Relaxed structures: P-3m1 ZrSe2(0001) on R-3m MgAl2Se4(0001)

1 cell of ZrSe2(0001) on 1 of MgAl2Se4(0001), with [1-210] along [1-210]; the film is strained by +2.1% and +2.1% in the plane and −0.9% along its normal. The learned potential PET-MAD placed the film on the substrate, for up to three pairs of terminations. DFT then relaxed up to 6 Å on each side of the interface, with the rest of the substrate held and the rest of the film rigid, and the same atoms of each slab alone.

The strained slab of P-3m1 ZrSe2(0001) alone (8 Se and 4 Zr atoms), relaxed in r2SCAN+rVV10:
12
Lattice="3.8742 0 0 -1.9371 3.3551 0 0 0 34.56" pbc="T T F"
Se 0.044 2.216 6.611
Zr 1.978 1.095 8.137
Se -1.894 3.338 9.659
Se 0.046 2.219 12.677
Zr 1.982 1.101 14.211
Se -1.892 3.338 15.744
Se 0.046 2.219 18.811
Zr 1.982 1.101 20.344
Se -1.892 3.338 21.878
Se 0.044 2.218 24.905
Zr 1.988 1.092 26.425
Se -1.89 3.338 27.949
